Relaxed structures from a DFT study of one Li atom on free-standing graphene with a trivacancy

They can include metastable forms and reference structures, such as a clean host or a free molecule. Learned potentials proposed many of the starting structures, and made any amorphous part.

A slab (C69Li), relaxed in r2SCAN+rVV10:
70
Lattice="14.7285 0 0 -7.3642 12.7552 0 0 0 14" pbc="T T F"
C 4.901 0.118 6.424
C 7.361 0.13 6.408
C 9.82 0.121 6.424
C 4.895 1.532 6.421
C 9.829 1.533 6.424
C 7.362 1.556 6.412
C 3.634 2.172 6.44
C 11.086 2.178 6.446
C 6.127 2.262 6.416
C 8.592 2.263 6.418
C 3.664 3.632 6.439
C 11.059 3.636 6.445
C 6.135 3.689 6.422
C 8.589 3.691 6.425
C -2.456 4.359 6.447
C 2.449 4.357 6.441
C 4.897 4.383 6.428
C 7.361 4.416 6.423
C 9.825 4.386 6.433
C -2.465 5.791 6.433
C 0 5.766 6.443
C 2.464 5.789 6.427
C 4.92 5.834 6.425
C 9.807 5.835 6.429
C 7.363 5.862 6.424
C -3.693 6.528 6.428
C -1.228 6.483 6.43
C 1.225 6.483 6.427
C 3.689 6.527 6.422
C 6.148 6.591 6.422
C 8.576 6.593 6.425
C -1.223 7.904 6.416
C 1.225 7.904 6.413
C -3.695 7.961 6.422
C 3.693 7.959 6.416
C 6.164 8.064 6.42
C 8.565 8.064 6.422
C -2.448 8.622 6.415
C 0 8.613 6.41
C 2.447 8.621 6.41
C -4.92 8.723 6.423
C 4.917 8.721 6.419
C 7.364 8.873 6.42
C -2.427 10.037 6.412
C 0.001 10.04 6.406
C 2.43 10.037 6.408
C 4.896 10.15 6.426
C -4.893 10.153 6.429
C 7.366 10.491 6.407
C -3.623 10.742 6.422
C 3.624 10.744 6.419
C -1.212 10.752 6.408
C 1.211 10.753 6.406
C -5.968 11.112 6.426
C 5.98 11.09 6.428
C -3.682 12.144 6.435
C 3.678 12.148 6.434
C -1.226 12.171 6.411
C 1.223 12.172 6.41
C -4.991 12.664 6.449
C 2.379 1.394 6.486
C 12.34 1.405 6.493
C -1.23 3.631 6.482
C 1.227 3.629 6.478
C -0.002 4.341 6.475
C 4.973 12.682 6.454
C -1.194 2.196 6.574
C 1.188 2.192 6.571
C -0.003 1.485 6.749
Li 7.37 12.419 7.594
